Relaxed surfaces of PbHf15Zn16O48 (R3)

Miller indices refer to the conventional cell with roughly a = 10.6 Å, c = 28.7 Å. A slab's termination, or an adsorbate's site, needn't be the most stable one. Unless it was free, the lattice is the bulk crystal's, which may come from another functional.

A (01-12) slab (30 Hf, 96 O, 2 Pb and 32 Zn atoms), relaxed in r2SCAN with the first 64 atoms held:
160
Lattice="10.5817 0 0 0 11.3416 0 0 0 28.9728" pbc="T T F"
Zn 7.936 0.226 11.621
Zn 5.291 3.02 11.625
Zn 0.012 3.052 11.616
Zn 2.635 5.876 11.631
Zn 7.947 5.876 11.631
Zn 0 8.703 11.633
Zn 5.291 8.71 11.633
Zn 2.668 0.205 11.653
O 9.509 1.676 12.539
O 4.28 1.645 12.63
O 3.669 4.487 12.618
O 8.951 4.482 12.635
O 4.276 7.312 12.628
O 9.553 7.298 12.617
O 3.686 10.131 12.624
O 8.923 10.127 12.574
Pb 0 0.019 13.332
Hf 5.298 0.004 13.322
Hf 2.657 2.861 13.32
Hf 7.918 2.856 13.329
Hf 5.291 5.677 13.324
Hf 10.58 5.673 13.327
Hf 2.656 8.503 13.318
Hf 7.931 8.498 13.326
O 1.888 0.915 13.729
O 7.074 0.937 13.735
O 0.862 3.755 13.735
O 6.142 3.768 13.743
O 1.786 6.593 13.733
O 7.069 6.6 13.742
O 6.16 9.439 13.74
O 0.851 9.374 13.752
O 3.406 2.826 15.226
O 8.702 2.805 15.221
O 9.823 5.645 15.229
O 4.528 5.653 15.223
O 3.405 8.49 15.223
O 8.682 8.464 15.23
O 4.546 11.321 15.226
O 9.766 11.256 15.294
Zn 2.661 0.558 15.517
Zn 7.908 0.569 15.499
Zn 0 3.406 15.498
Zn 5.29 3.398 15.507
Zn 2.642 6.239 15.498
Zn 7.939 6.239 15.498
Zn 5.291 9.07 15.494
Zn 10.56 9.078 15.514
O 1.018 2.001 16.478
O 6.324 1.999 16.484
O 1.62 4.841 16.486
O 6.914 4.838 16.478
O 1.017 7.68 16.491
O 6.307 7.679 16.492
O 1.619 10.517 16.491
O 6.908 10.507 16.499
Hf 0.006 0.376 17.207
Hf 5.291 0.369 17.182
Hf 2.642 3.209 17.18
Hf 7.941 3.208 17.182
Hf 0 6.046 17.185
Hf 5.286 6.04 17.17
Hf 2.642 8.88 17.178
Hf 7.933 8.874 17.188
O 3.37 1.847 7.634
O 8.654 1.849 7.624
O 4.571 4.685 7.637
O 9.863 4.685 7.626
O 3.372 7.518 7.636
O 8.652 7.515 7.628
O 9.86 10.349 7.618
O 4.575 10.354 7.631
Zn 5.035 2.815 7.917
Zn 10.323 2.812 7.907
Zn 2.904 5.647 7.92
Zn 8.191 5.645 7.911
Zn 5.039 8.483 7.917
Zn 10.322 8.475 7.905
Zn 2.908 11.317 7.909
Zn 8.192 11.316 7.908
O 0.901 1.443 8.733
O 6.192 1.442 8.738
O 1.747 4.275 8.74
O 7.033 4.275 8.732
O 0.906 7.11 8.73
O 6.193 7.11 8.74
O 1.749 9.947 8.724
O 7.036 9.946 8.737
Hf 2.598 2.541 9.438
Hf 7.889 2.547 9.431
Hf 0.049 5.381 9.429
Hf 5.339 5.383 9.445
Hf 2.599 8.22 9.435
Hf 7.891 8.216 9.438
Hf 0.047 11.047 9.415
Hf 5.339 11.053 9.437
O 3.543 0.622 9.942
O 8.831 0.616 9.917
O 4.397 3.455 9.939
O 9.686 3.458 9.926
O 3.54 6.29 9.94
O 8.831 6.289 9.932
O 4.398 9.127 9.938
O 9.696 9.117 9.926
O 0.82 10.914 11.332
O 1.883 2.443 11.379
O 7.164 2.449 11.369
O 0.762 5.259 11.372
O 6.067 5.274 11.376
O 1.879 8.09 11.372
O 7.163 8.106 11.37
O 6.06 10.956 11.373
O 8.891 7.061 17.542
O 3.513 1.299 17.617
O 8.83 1.333 17.63
O 4.359 4.181 17.735
O 9.687 4.159 17.679
O 3.506 7.021 17.652
O 4.427 9.774 17.673
O 9.668 9.883 17.697
O 7.073 3.276 19.046
O 5.942 6.438 18.973
Zn 5.241 8.445 19.041
O 0.879 0.53 19.096
O 6.133 0.524 19.085
O 1.698 3.287 19.051
O 0.88 6.221 19.075
O 1.724 9.069 19.051
O 7.091 9.07 19.068
Zn 8.076 0.759 19.32
Zn 2.845 0.856 19.412
Zn 10.339 9.315 19.442
Zn 10.327 3.742 19.496
Zn 2.898 6.486 19.467
Zn 5.067 3.99 19.651
Zn 7.434 6.255 20.147
O 4.074 2.299 20.433
O 4.023 7.965 20.445
O 9.018 10.83 20.439
O 9.377 2.264 20.456
O 3.605 5.085 20.589
O 8.986 5.137 20.553
O 9.458 8.063 20.629
O 3.629 10.914 20.666
Hf 5.409 0.643 20.924
Hf 0.155 0.678 20.935
Hf 7.679 3.438 20.905
Hf 2.346 3.482 20.907
Hf 0.136 6.43 20.887
Hf 2.419 9.233 20.889
Hf 7.683 9.213 20.941
O 6.248 4.778 21.228
O 0.847 4.644 21.474
O 1.605 7.525 21.611
O 6.902 7.519 21.567
O 0.89 10.315 21.573
O 1.514 1.856 21.707
O 6.72 1.93 21.702
O 6.331 10.422 21.701
Pb 4.936 6.477 22.086

A (10-14) slab (30 Hf, 96 O, 2 Pb and 32 Zn atoms), relaxed in r2SCAN with the first 72 atoms held:
160
Lattice="10.5817 0 0 0 15.5114 0 0 0 26.2918" pbc="T T F"
O 1.888 1.568 11.135
O 7.074 1.575 11.113
O 3.505 5.44 11.12
O 8.806 5.464 11.114
O 1.778 9.337 11.122
O 7.077 9.328 11.128
O 3.513 13.214 11.119
O 8.796 13.186 11.12
Zn 7.908 3.297 11.647
Zn 2.656 7.168 11.643
Zn 7.926 7.167 11.643
Zn 2.649 11.052 11.648
Zn 7.933 11.052 11.648
Zn 2.668 14.945 11.645
Zn 7.936 14.916 11.622
Zn 2.661 3.314 11.66
Pb 0 1.088 11.99
Hf 5.298 1.076 12.003
Hf 0.006 4.979 12.001
Hf 5.291 4.953 12.005
Hf 0 8.834 12.001
Hf 5.289 8.837 12.006
Hf 5.291 12.713 12
Hf 10.577 12.698 12.004
O 4.546 2.97 12.208
O 6.044 6.849 12.222
O 0.771 6.858 12.21
O 4.533 10.727 12.213
O 9.819 10.722 12.205
O 0.807 14.566 12.237
O 6.052 14.602 12.204
O 9.766 3.031 12.279
O 8.923 0.216 13.145
O 3.686 0.266 13.147
O 1.619 4.153 13.129
O 6.908 4.16 13.139
O 3.66 8.036 13.125
O 8.959 8.019 13.119
O 1.624 11.895 13.135
O 6.911 11.903 13.133
O 6.16 1.312 13.941
O 4.419 5.177 13.934
O 9.713 5.196 13.943
O 0.851 9.071 13.941
O 4.429 12.938 13.942
O 0.851 1.318 14.007
O 6.152 9.061 13.953
O 9.722 12.927 13.952
Zn 5.291 3.023 14.474
Zn 10.56 3.044 14.468
Zn 0 6.892 14.485
Zn 5.303 6.885 14.453
Zn -0.001 10.792 14.477
Zn 5.291 10.783 14.468
Zn 0 14.656 14.474
Zn 5.291 14.657 14.467
Hf 2.656 0.804 14.833
Hf 7.931 0.81 14.838
Hf 2.642 4.681 14.823
Hf 7.933 4.691 14.83
Hf 2.628 8.572 14.81
Hf 7.948 8.564 14.804
Hf 2.65 12.442 14.825
Hf 7.933 12.439 14.823
O 3.405 2.699 15.026
O 1.88 6.576 15.022
O 7.18 6.585 15.031
O 3.411 10.451 15.04
O 8.697 10.458 15.019
O 1.888 14.33 15.049
O 7.172 14.332 15.041
O 8.682 2.703 15.052
O 3.911 8.384 7.614
O 9.653 13.778 8.246
O 0.876 1.622 8.322
O 6.148 2.119 8.262
O 4.472 5.44 8.325
O 9.681 5.977 8.326
O 0.858 9.285 8.279
O 6.353 10.073 8.284
O 4.363 13.247 8.251
Zn 5.165 7.295 8.487
Zn 5.172 11.431 8.705
Zn 0.047 15.304 8.72
Zn 5.269 3.695 8.753
Zn 0.067 7.535 8.775
O 8.666 3.28 9.042
O 7.095 7.157 8.966
Hf 2.78 8.955 9.019
Zn 10.563 3.094 9.119
O 3.315 3.16 9.115
O 1.973 14.821 9.111
O 7.202 14.902 9.092
Hf 7.647 1.426 9.221
Hf 8.136 5.331 9.241
O 3.277 10.974 9.226
Hf 8.217 13.001 9.229
Zn 5.326 14.576 9.192
Hf 2.606 1.317 9.303
Hf 2.765 5.216 9.308
O 1.91 6.982 9.302
Hf 7.697 9.147 9.253
Zn 0.1 10.647 9.294
O 8.763 11.004 9.253
Hf 2.69 12.939 9.326
O 9.487 0.651 10.129
O 4.311 0.43 10.197
O 1.022 4.3 10.228
O 9.489 8.39 10.236
O 0.944 12.164 10.189
O 6.277 12.447 10.16
O 6.399 4.454 10.28
O 4.257 8.219 10.357
O 9.559 0.028 15.805
O 4.359 0.112 15.81
O 0.981 3.967 15.802
O 6.185 4.033 15.823
O 4.301 7.805 15.806
O 9.605 7.818 15.822
O 1.022 11.638 15.837
O 6.206 11.752 15.832
O 1.67 0.91 16.684
O 7.017 1.241 16.694
O 8.828 4.748 16.743
O 3.507 5.135 16.699
O 7.175 9.085 16.688
O 8.841 12.48 16.747
O 3.519 12.789 16.718
O 1.87 8.531 16.905
Zn 2.343 6.589 17.132
Hf 5.279 0.441 17.515
Zn 7.977 2.808 17.471
Hf 5.208 4.279 17.522
Pb 5.476 8.264 17.518
Hf 5.302 12.1 17.539
Zn 2.552 14.347 17.528
Hf 10.243 0.299 17.62
Hf 0.265 4.122 17.63
Zn 8.097 10.61 17.569
Hf 0.239 11.996 17.609
Hf 10.175 8.013 17.69
Zn 2.606 10.07 17.797
O 9.822 2.324 17.901
O 4.665 2.433 17.888
O 0.627 6.191 17.928
O 9.927 10.054 17.916
O 0.681 13.985 17.852
O 5.84 14.049 17.882
O 4.542 10.115 17.978
Zn 2.699 1.883 18.151
Zn 7.801 5.759 18.222
O 5.781 6.343 18.162
Zn 7.797 13.556 18.203
O 3.543 0.137 18.532
O 1.742 3.412 18.599
O 6.916 4.072 18.563
O 8.687 7.33 18.637
O 6.962 11.757 18.612
O 8.804 15.05 18.618
O 1.712 11.386 18.685

A (10-11) slab (30 Hf, 96 O, 2 Pb and 32 Zn atoms), relaxed in r2SCAN with the first 80 atoms held:
160
Lattice="10.5817 0 0 -5.2908 10.0318 0 0 0 31.9693" pbc="T T F"
O 1.786 4.527 11.875
O 7.069 4.539 11.875
O 4.419 9.548 11.858
O -0.869 9.559 11.877
Hf -0.002 3.627 12.324
Hf 5.291 3.628 12.319
Hf -2.648 8.642 12.326
Hf 2.642 8.639 12.315
O 3.669 2.325 12.784
O 8.951 2.335 12.799
O 1.017 7.344 12.799
O 6.307 7.344 12.801
Zn 0.012 0.637 13.248
Zn 5.291 0.624 13.279
Zn -2.642 5.66 13.275
Zn 2.642 5.66 13.275
O 7.171 0.061 13.545
O 4.528 5.074 13.549
O 1.889 0.064 13.557
O -0.758 5.073 13.559
O 3.505 7.721 14.039
O 0.862 2.717 14.06
O 6.142 2.732 14.056
O -1.778 7.745 14.054
Hf 2.657 1.827 14.484
Hf 7.918 1.83 14.493
Hf 0 6.835 14.501
Hf 5.286 6.82 14.495
O 9.509 0.469 14.897
O 4.28 0.519 14.979
O 1.62 5.528 14.981
O 6.914 5.52 14.979
Zn 2.645 8.868 15.427
Zn 0 3.851 15.455
Zn 5.29 3.853 15.467
Zn -2.623 8.88 15.463
O 3.406 3.271 15.727
O 8.702 3.254 15.74
O 6.098 8.233 15.739
O 0.761 8.282 15.733
O 1.888 0.899 16.242
O 7.074 0.918 16.229
O -0.862 5.928 16.232
O 4.431 5.913 16.234
Pb 0 0.021 16.679
Hf 5.298 0.004 16.684
Hf -2.641 5.021 16.683
Hf 2.642 5.02 16.68
O 3.632 8.682 17.144
O 1.018 3.708 17.162
O 6.324 3.712 17.167
O -1.605 8.723 17.173
Zn 7.908 2.041 17.639
Zn 5.291 7.049 17.639
Zn 0 7.053 17.634
Zn 2.661 2.047 17.659
O 4.546 1.454 17.919
O -3.403 6.456 17.931
O 1.881 6.462 17.925
O 9.766 1.465 18.012
O -1.775 4.131 18.418
O 3.505 4.108 18.409
O 0.87 9.14 18.418
O -4.44 9.108 18.476
Hf 0.006 3.231 18.878
Hf 5.291 3.208 18.867
Hf -2.635 8.218 18.869
Hf 2.64 8.221 18.878
O 1.619 1.914 19.345
O -1.015 6.927 19.345
O 4.263 6.909 19.349
O 6.908 1.914 19.357
Zn -0.022 0.244 19.829
Zn 5.291 0.223 19.821
Zn -2.656 5.242 19.813
Zn 2.656 5.242 19.814
O 0.771 4.667 20.108
O 6.044 4.653 20.113
O -1.886 9.676 20.095
O 3.391 9.665 20.119
O -3.973 7.973 7.365
O 3.166 8.182 7.36
O 4.17 2.829 7.469
O -1.162 2.871 7.474
Pb -0.148 7.283 7.725
Hf 4.887 7.386 8.059
Hf 2.547 2.249 8.295
Hf 7.839 2.21 8.295
O 6.553 0.61 8.451
O 1.228 0.718 8.461
O 3.891 5.66 8.505
O -1.475 5.745 8.555
Zn -3.005 8.906 8.719
Zn 4.99 4.001 8.774
Zn -0.365 4.076 8.765
Zn 2.453 9.042 8.886
O 1.613 3.826 9.042
O -1.077 8.887 9.029
O 6.933 3.786 9.062
O 4.443 8.742 9.442
O 1.039 6.625 9.578
O 6.186 6.55 9.67
O 8.837 1.442 9.809
O 3.519 1.514 9.829
Hf 5.218 0.35 10.077
Hf 0.061 0.44 10.132
Hf -2.729 5.504 10.086
Hf 2.607 5.466 10.08
O 1.538 9.108 10.636
O -1.124 4.074 10.668
O 4.171 4.084 10.658
O -3.689 9.157 10.66
Zn 0.021 7.386 11.073
Zn 5.272 7.511 11.129
Zn 7.895 2.519 11.22
Zn 2.626 2.569 11.228
O 6.027 1.882 11.295
O -1.872 6.896 11.349
O 0.774 1.889 11.38
O 3.379 6.871 11.365
O -0.851 2.294 20.715
O 4.435 2.288 20.695
O -3.489 7.296 20.702
O 1.793 7.306 20.704
Hf 2.67 1.323 21.003
Hf 7.965 1.327 21.01
Hf 0.027 6.347 21.01
Hf 5.322 6.343 21.008
O 0.991 0.111 21.465
O 6.279 0.116 21.469
O -1.652 5.124 21.456
O 3.64 5.126 21.465
O 1.788 2.818 22.235
O 7.076 2.817 22.24
O -0.858 7.837 22.236
O 4.435 7.834 22.237
Zn 5.19 2.627 22.65
Zn -0.097 2.625 22.663
Zn -2.743 7.638 22.662
Zn 2.55 7.644 22.659
O 3.493 0.469 22.842
O 0.845 5.482 22.846
O 6.14 5.485 22.847
O 8.782 0.467 22.851
Hf 2.684 4.626 23.062
Hf 7.977 4.625 23.057
Hf 0.039 9.643 23.068
Hf 5.33 9.642 23.064
O -1.502 3.154 23.93
O 3.792 3.152 23.924
O -4.145 8.169 23.93
O 1.146 8.167 23.928
Zn 2.497 1.715 23.972
Zn 7.785 1.716 23.978
Zn -0.148 6.73 23.976
Zn 5.142 6.73 23.976
O 6.005 1.15 24.132
O 0.714 1.154 24.125
O -1.931 6.167 24.121
O 3.359 6.167 24.126

A (11-20) slab (30 Hf, 96 O, 2 Pb and 32 Zn atoms), relaxed in r2SCAN with the first 63 atoms held:
160
Lattice="11.3416 0 0 1.4688 15.4417 0 0 0 24.9973" pbc="T T F"
O 5.653 1.903 10.411
O 11.321 1.907 10.428
O 12.05 9.629 10.415
Hf 0.004 0.002 11.18
Hf 5.677 0.004 11.174
Zn 3.398 2.187 11.173
Zn 9.07 2.174 11.174
Hf 0.369 3.862 11.174
Hf 6.04 3.85 11.169
Zn 3.767 6.034 11.174
Zn 9.457 6.016 11.186
Hf 0.736 7.728 11.172
Pb 6.424 7.733 11.174
Zn 4.142 9.915 11.152
Zn 9.811 9.899 11.174
Hf 1.109 11.586 11.174
Hf 6.781 11.607 11.179
Zn 4.489 13.747 11.174
Zn 10.179 13.755 11.174
O 11.674 5.77 11.926
O 6.75 13.498 11.944
O 12.426 13.486 11.934
O 3.768 0.423 12.025
O 9.439 0.42 12.043
O 5.985 5.732 11.981
O 10.16 8.135 12.035
O 4.437 8.153 12.025
O 1.999 3.164 12.206
O 7.679 3.172 12.19
O 2.744 10.891 12.191
O 8.406 10.879 12.192
O 4.838 3.158 12.797
O 10.507 3.179 12.791
O 5.58 10.892 12.793
O 11.246 10.887 12.794
O 0.937 0.415 12.956
O 6.6 0.422 12.951
O 1.657 8.134 12.96
O 3.163 5.764 13.062
O 8.853 5.772 13.062
O 7.32 8.13 13.062
O 3.924 13.484 13.054
O 9.577 13.486 13.055
Hf 2.856 0.009 13.801
Hf 8.498 0.006 13.813
Zn 0.569 2.179 13.791
Zn 6.239 2.178 13.822
Hf 3.208 3.862 13.824
Hf 8.874 3.868 13.816
Zn 0.94 6.031 13.809
Zn 6.61 6.054 13.841
Hf 3.566 7.719 13.83
Hf 9.266 7.721 13.831
Zn 1.302 9.899 13.816
Zn 6.963 9.918 13.835
Hf 3.943 11.579 13.815
Hf 9.614 11.581 13.816
Zn 1.694 13.743 13.818
Zn 7.344 13.753 13.83
O 2.805 1.901 14.584
O 8.464 1.91 14.565
O 3.554 9.624 14.578
O 9.231 9.627 14.579
O 5.425 10.955 7.534
O 4.706 3.219 7.557
O 10.379 3.219 7.553
O 11.087 10.918 7.553
O 0.889 0.347 7.808
O 6.564 0.335 7.799
O 1.607 8.059 7.779
O 7.314 8.082 7.792
O 3.019 5.791 7.879
O 8.715 5.792 7.856
O 3.773 13.525 7.884
O 9.457 13.514 7.893
Zn 6.455 9.656 8.328
Zn 5.747 1.933 8.365
Zn 11.422 1.947 8.384
Zn 12.158 9.663 8.374
Zn 1.032 6.1 8.524
Zn 6.735 6.107 8.515
Zn 1.773 13.846 8.528
Zn 7.448 13.843 8.524
Hf 3.273 3.924 8.617
Hf 8.946 3.923 8.611
Hf 3.369 7.702 8.623
Hf 9.087 7.703 8.603
Hf 9.672 11.637 8.625
Hf 4.001 11.65 8.612
Hf 4.131 15.421 8.639
Hf 9.806 15.417 8.638
O 2.865 1.918 9.245
O 8.539 1.915 9.238
O 3.56 9.646 9.213
O 9.254 9.631 9.26
O 1.251 4.309 9.378
O 6.93 4.318 9.386
O 5.217 7.004 9.41
O 1.98 12.052 9.373
O 7.655 12.054 9.381
O 10.915 7.045 9.474
O 5.972 14.766 9.485
O 11.641 14.765 9.491
O 8.16 7.034 10.22
O 2.432 7.092 10.262
O 3.179 14.825 10.272
O 8.851 14.822 10.272
O 4.113 4.29 10.37
O 9.798 4.289 10.355
O 6.27 9.69 10.367
O 4.855 12.03 10.357
O 10.526 12.015 10.367
O 1.294 4.31 14.632
O 6.954 4.299 14.625
O 2.027 11.998 14.627
O 7.69 12.008 14.628
O 5.264 7.098 14.743
O 10.96 7.083 14.736
O 11.624 14.729 14.717
O 6.015 14.825 14.727
O 2.41 7.042 15.524
O 8.081 7.042 15.53
O 3.143 14.704 15.508
O 8.804 14.752 15.523
O 4.078 4.315 15.625
O 9.748 4.319 15.63
O 10.484 11.961 15.615
O 4.825 12.053 15.61
O 11.277 2.001 15.665
O 12.121 9.621 15.742
O 5.68 1.92 15.752
O 6.417 9.643 15.758
Hf 0.441 3.945 16.375
Hf 6.116 3.919 16.376
Hf 6.236 7.704 16.367
Hf 11.911 7.695 16.369
Hf 1.174 11.611 16.367
Hf 6.847 11.64 16.382
Zn 10.328 13.818 16.377
Hf 6.984 15.424 16.361
Pb 11.245 0.012 16.465
Zn 3.892 6.117 16.469
Zn 9.546 6.123 16.487
Zn 4.647 13.828 16.499
Zn 2.939 1.938 16.624
Zn 8.72 2.062 16.57
Zn 3.665 9.658 16.622
Zn 9.348 9.695 16.613
O 5.88 5.795 17.106
O 11.542 5.803 17.132
O 6.62 13.518 17.112
O 3.73 0.327 17.195
O 4.473 8.063 17.215
O 10.148 8.086 17.195
O 12.182 13.449 17.157
O 9.393 0.435 17.284
O 1.829 3.163 17.432
O 7.558 3.23 17.421
O 2.613 10.932 17.435
O 8.258 10.924 17.452
